Relaxed structures: amorphous Co67Ta18Si15

A learned potential made each cell by melting and quenching, and DFT then relaxed it at 0 K.

A cell of the glass, with its volume free (Co66Si15Ta18), relaxed in r2SCAN:
99
Lattice="10.6209 0 0 0 10.6209 0 0 0 10.6209" pbc="T T T"
Co 1.663 1.445 0.028
Co 6.237 3.658 0.3
Co 2.85 8.552 0.281
Si 10.075 3.001 0.364
Co 8.436 4.583 0.404
Co 6.532 10.484 0.652
Co 8.864 10.528 0.716
Co 7.925 2.106 0.755
Co 9.312 8.252 0.86
Co 3.924 10.611 0.946
Ta 2.449 6.067 1.015
Si 5.311 8.513 1.224
Co 3.652 2.686 1.352
Co 10.06 6.123 1.49
Si 0.856 8.124 1.613
Ta 7.116 6.289 1.708
Co 1.536 10.334 1.747
Co 1.012 4.017 1.908
Si 4.795 4.593 1.884
Si 5.696 1.662 2.009
Co 10.174 1.633 2.16
Co 7.561 8.962 2.169
Co 4.526 6.685 2.329
Si 1.799 1.997 2.485
Co 6.913 3.762 2.516
Co 3.354 8.836 2.589
Co 7.731 0.884 2.778
Co 9.77 9.903 2.812
Co 3.581 0.744 3.02
Ta 9.296 4.181 2.982
Co 5.541 10.08 2.999
Co 0.923 6.282 3.239
Co 4.773 2.962 3.621
Ta 9.275 7.497 3.631
Co 1.172 8.734 3.737
Ta 2.698 4.333 3.765
Co 0.923 0.412 3.896
Ta 5.939 7.87 3.97
Co 3.05 7.058 4.064
Co 0.597 2.853 4.295
Co 7.719 5.712 4.383
Si 7.738 9.843 4.38
Ta 5.25 5.197 4.612
Ta 9.102 1.485 4.709
Co 2.841 1.883 4.785
Co 7.043 3.187 4.787
Ta 5.627 1.038 4.903
Ta 3.197 9.722 4.935
Si 0.484 5.054 5.045
Co 10.15 9.597 5.352
Co 9.28 3.995 5.653
Ta 1.128 7.486 5.811
Co 8.198 8.214 5.9
Co 0.897 0.935 6.033
Co 2.7 5.508 5.998
Co 5.854 9.359 5.957
Co 4.01 7.563 6.112
Co 4.644 3.093 6.219
Co 6.291 6.829 6.219
Si 9.265 6.288 6.359
Co 8.013 0.022 6.628
Ta 1.872 3.292 6.632
Co 3.274 0.976 6.871
Si 7.101 2.075 6.859
Ta 7.184 4.67 6.861
Co 1.767 9.516 7.198
Ta 9.624 2.388 7.433
Co 0.601 5.506 7.481
Si 4.163 9.463 7.469
Co 5.507 0.689 7.642
Si 10.086 10.295 7.569
Ta 4.447 5.289 7.68
Co 10.358 7.932 7.911
Co 7.854 7.128 8.066
Si 6.838 9.304 8.061
Co 5.439 7.533 8.218
Co 1.273 1.128 8.266
Co 5.711 3.215 8.405
Co 9.211 4.917 8.461
Ta 2.717 7.608 8.609
Co 3.203 2.702 8.67
Co 0.678 3.251 8.929
Co 2.299 5.213 8.92
Co 7.412 0.788 9.148
Co 3.073 0.001 9.203
Co 7.887 3.1 9.186
Co 8.796 9.343 9.254
Co 6.681 5.465 9.395
Co 9.847 1.181 9.659
Co 4.985 9.366 9.692
Ta 0.731 9.725 9.928
Ta 5.022 1.552 10.03
Si 8.899 6.607 10.009
Co 0.679 7.222 10.034
Co 4.308 4.468 10.132
Co 0.206 5.016 10.292
Co 7.005 8.028 10.281
Co 4.677 6.745 10.356
Si 2.185 3.679 10.576

A cell of the glass, with its volume free (Co68Si15Ta18), relaxed in r2SCAN:
101
Lattice="10.6761 0 0 0 10.6761 0 0 0 10.6761" pbc="T T T"
Si 0.657 3.318 0.172
Ta 9.649 5.5 0.161
Co 2.793 8.859 0.344
Co 6.836 1.571 0.54
Co 0.877 7.326 0.508
Co 9.207 1.073 0.649
Co 3.092 6.451 0.636
Si 4.411 1.715 0.661
Co 5.208 10.069 0.738
Co 10.285 9.467 0.987
Ta 3.192 4.102 1.072
Si 8.187 3.43 1.337
Co 1.913 1.901 1.522
Co 7.193 5.717 1.468
Co 8.65 7.674 1.498
Si 6.303 8.012 1.566
Co 0.96 5.07 1.756
Co 4.961 6.019 2.115
Co 3.985 8.133 2.126
Co 10.231 3.052 2.196
Ta 5.832 3.612 2.174
Ta 3.151 10.551 2.156
Ta 7.857 10.072 2.313
Co 9.114 5.243 2.548
Si 10.618 7.012 2.547
Ta 0.007 0.541 2.626
Si 5.78 0.986 2.556
Co 1.441 8.819 2.669
Co 8.039 1.787 2.961
Co 3.922 2.296 3.023
Ta 2.519 6.361 3.212
Co 5.338 9.533 3.309
Co 9.766 8.88 3.468
Ta 1.725 3.332 3.66
Co 4.174 4.597 4.013
Co 6.568 5.41 3.989
Co 2.02 0.915 4.078
Co 8.497 3.733 4.149
Co 0.2 5.219 4.139
Co 5.072 7.299 4.12
Co 7.234 8.65 4.402
Co 10.202 1.976 4.545
Ta 8.832 6.641 4.508
Co 3.083 8.986 4.499
Si 4.274 0.605 4.581
Co 8.835 0.016 4.686
Co 6.596 0.394 4.674
Co 5.94 2.855 4.754
Co 0.956 7.433 4.894
Ta 0.669 9.903 5.282
Co 2.304 4.812 5.569
Co 3.425 6.898 5.622
Co 7.977 2.046 5.744
Co 3.612 2.752 5.778
Co 9.135 8.686 5.856
Co 5.132 9.192 5.899
Si 1.247 1.712 6.083
Co 7.546 4.642 6.1
Co 5.029 4.961 6.141
Ta 10.257 3.885 6.16
Co 2.99 0.029 6.33
Ta 6.597 7.073 6.332
Co 5.328 0.941 6.598
Co 10.245 6.471 6.575
Co 9.734 0.76 6.891
Ta 7.369 10.168 7.027
Co 1.962 8.374 7.072
Co 1.749 5.907 7.404
Co 1.81 3.259 7.535
Ta 6.172 3.05 7.6
Si 10.494 9.048 7.621
Co 4.174 7.096 7.679
Co 8.606 3.078 7.842
Co 1.457 0.31 8.032
Si 3.723 1.708 8.11
Co 8.516 8.036 8.061
Ta 8.464 5.558 8.201
Co 6.119 8.368 8.336
Ta 3.655 4.612 8.435
Co 5.945 5.723 8.41
Ta 3.932 9.576 8.416
Co 10.662 4.462 8.547
Co 0.045 2.043 8.663
Co 0.192 6.933 8.79
Si 7.967 1.324 9.09
Co 5.683 0.687 9.174
Si 2.514 7.27 9.239
Co 9.58 10.349 9.255
Co 1.169 9.177 9.51
Co 2.455 2.635 9.774
Co 5.044 3.234 9.891
Co 1.609 5.215 9.937
Co 7.222 4.257 10.009
Co 9.251 3.085 10.099
Co 7.319 6.956 10.087
Si 9.498 8.075 10.066
Ta 7.362 9.574 10.149
Co 3.09 0.382 10.167
Co 4.871 7.729 10.269
Si 0.812 0.584 10.54
Si 5.319 5.428 10.63

A cell of the glass, with its volume free (Co66Si15Ta18), relaxed in r2SCAN:
99
Lattice="10.6125 0 0 0 10.6125 0 0 0 10.6125" pbc="T T T"
Co 9.866 1.331 0.123
Ta 5.123 10.48 0.086
Co 2.193 9.045 0.239
Co 10.129 9.478 0.167
Si 3.729 2.637 0.308
Ta 4.717 7.553 0.294
Co 6.068 2.082 0.795
Si 0.623 7.391 0.842
Si 10.116 3.463 0.864
Co 3.834 5.245 0.94
Co 1.437 5.008 1.024
Ta 7.586 8.525 1.099
Ta 1.449 0.601 1.201
Co 7.501 3.876 1.235
Co 6.602 6.198 1.261
Si 8.163 1.675 1.629
Ta 9.201 5.79 1.667
Co 2.875 7.222 1.867
Co 4.043 1.183 2.1
Si 3.497 9.54 2.111
Co 9.421 10.48 2.112
Co 2.193 2.89 2.15
Co 4.937 3.738 2.179
Co 6.525 0.21 2.36
Co 1.2 9.049 2.571
Co 10.489 1.916 2.741
Co 5.508 8.438 2.699
Si 5.015 6.178 2.827
Co 9.667 8.176 2.797
Co 0.956 6.567 2.955
Co 0.262 4.264 3.093
Si 8.693 3.535 3.273
Ta 2.819 4.885 3.394
Co 6.894 4.912 3.353
Co 7.606 7.164 3.417
Si 5.906 2.197 3.526
Co 1.954 0.796 3.657
Co 8.058 9.628 3.711
Co 3.666 2.541 4.075
Ta 3.23 7.773 4.229
Si 9.88 6.065 4.303
Co 10.379 10.076 4.276
Ta 4.445 10.591 4.388
Co 8.978 1.44 4.466
Co 1.315 2.857 4.631
Co 5.142 4.408 4.84
Co 0.683 7.954 4.822
Co 5.688 6.796 4.946
Co 6.389 8.996 5.031
Co 6.798 0.719 5.103
Co 7.311 3.121 5.117
Co 9.784 3.819 5.317
Co 1.425 5.552 5.253
Co 8.894 7.932 5.358
Si 2.01 9.797 5.365
Ta 7.796 5.527 5.697
Si 2.944 3.844 5.931
Co 2.827 1.284 5.965
Co 3.785 6.08 6.087
Co 8.575 10.159 6.067
Ta 0.171 1.205 6.337
Ta 5.196 2.287 6.352
Co 10.435 6.331 6.725
Ta 4.548 8.58 6.694
Co 10.558 9.18 6.735
Co 2.083 7.716 6.755
Co 8.363 1.97 6.886
Co 0.771 3.844 6.965
Co 7.141 8.016 7.027
Si 5.935 6.049 7.394
Si 9.077 4.144 7.611
Co 2.083 10.139 7.592
Co 6.781 3.882 7.655
Co 4.348 4.316 7.666
Ta 6.793 0.174 7.796
Co 4.348 0.287 7.785
Co 2.113 5.607 7.763
Ta 2.498 2.386 8.145
Co 8.707 6.56 8.076
Co 9.296 0.162 8.438
Co 10.35 2.413 8.597
Co 4.171 6.712 8.563
Ta 0.557 8.044 8.844
Co 5.078 2.241 9.02
Si 8.243 8.814 8.992
Si 3.357 8.932 9.005
Co 5.742 8.887 8.968
Co 0.805 0.311 9.244
Ta 0.264 5.064 9.388
Ta 7.883 2.484 9.519
Co 6.806 6.882 9.459
Co 3.002 4.42 9.626
Co 3.03 0.682 9.845
Ta 5.669 4.608 9.939
Co 8.24 4.982 9.886
Co 2.313 6.672 10.021
Co 9.226 7.181 10.291
Co 7.67 0.062 10.444
Co 1.364 2.711 10.366

A cell of the glass, with its volume free (Co68Si15Ta18), relaxed in r2SCAN:
101
Lattice="10.67 0 0 0 10.67 0 0 0 10.67" pbc="T T T"
Co 4.835 8.947 0.071
Co 2.53 0.844 0.272
Co 0.728 5.241 0.29
Co 4.744 6.317 0.327
Co 0.049 7.49 0.326
Si 7.12 3.276 0.548
Si 0.982 9.755 0.512
Ta 5.224 0.983 0.597
Co 2.398 7.475 0.62
Co 0.041 1.334 0.978
Ta 8.899 5.472 1.089
Co 4.964 3.836 1.221
Si 2.812 2.948 1.306
Ta 6.738 7.849 1.321
Co 7.191 10.216 1.262
Co 3.301 9.797 1.667
Co 0.506 3.596 1.95
Co 8.796 2.461 1.964
Co 9.345 8.224 1.981
Si 9.287 10.579 1.958
Co 4.293 7.687 2.236
Ta 2.75 5.507 2.252
Co 6.461 1.878 2.513
Si 5.639 5.741 2.495
Co 0.23 6.205 2.538
Co 1.506 0.523 2.599
Co 3.969 1.47 2.671
Co 7.231 4.161 2.738
Ta 1.365 8.482 2.769
Ta 5.521 9.971 3.115
Co 7.846 6.53 3.179
Si 10.205 1.597 3.501
Co 7.913 0.402 3.672
Co 2.135 2.488 3.806
Ta 4.946 3.53 3.875
Co 8.037 8.776 3.861
Co 10.24 9.893 3.903
Co 1.075 4.479 4.043
Ta 9.303 4.804 4.007
Co 4.178 6.073 4.176
Co 5.981 7.664 4.182
Si 3.518 8.308 4.229
Si 10.099 7.49 4.327
Co 3.224 10.636 4.284
Ta 7.754 2.52 4.763
Co 1.722 6.535 4.823
Co 5.616 1.159 4.857
Co 6.697 5.189 5.004
Co 3.005 4.339 5.203
Co 10.297 2.928 5.256
Co 1.502 8.866 5.325
Ta 1.162 0.77 5.473
Co 4.927 9.508 5.604
Co 9.378 0.702 5.778
Co 3.562 1.956 5.794
Co 8.513 6.603 5.869
Co 9.548 9.045 6.043
Ta 7.223 10.033 6.065
Si 4.746 5.396 6.216
Co 10.667 5.056 6.327
Co 3.791 7.459 6.278
Si 6.156 7.482 6.442
Co 1.532 3.263 6.502
Co 8.471 4.124 6.585
Ta 5.786 3.141 6.839
Co 0.038 7.258 6.863
Co 3.078 10.183 6.857
Co 5.204 0.652 7.185
Co 2.285 5.788 7.193
Co 7.628 1.549 7.349
Co 0.616 10.05 7.42
Si 2.024 8.211 7.453
Co 7.012 5.602 7.634
Ta 10.052 2.335 7.724
Co 3.552 3.81 7.653
Co 7.969 8.055 7.731
Co 4.993 8.78 8.022
Co 9.036 10.4 8.078
Ta 2.355 1.521 8.16
Co 4.73 6.009 8.345
Co 0.912 4.329 8.577
Ta 9.415 5.698 8.69
Co 7.751 3.586 8.812
Si 10.094 8.447 8.803
Co 1.236 6.82 9.096
Co 4.25 0.115 9.155
Co 6.126 1.822 9.177
Si 6.279 7.386 9.342
Co 2.345 9.505 9.329
Ta 6.844 9.983 9.281
Co 0.329 0.569 9.43
Si 5.405 4.052 9.377
Si 3.525 7.525 9.352
Co 3.823 2.541 9.838
Ta 2.942 4.894 9.958
Ta 8.544 1.343 10.148
Co 1.241 2.741 10.197
Co 8.412 7.509 10.205
Co 9.719 3.554 10.309
Co 6.894 5.445 10.299
Co 9.378 9.674 10.591
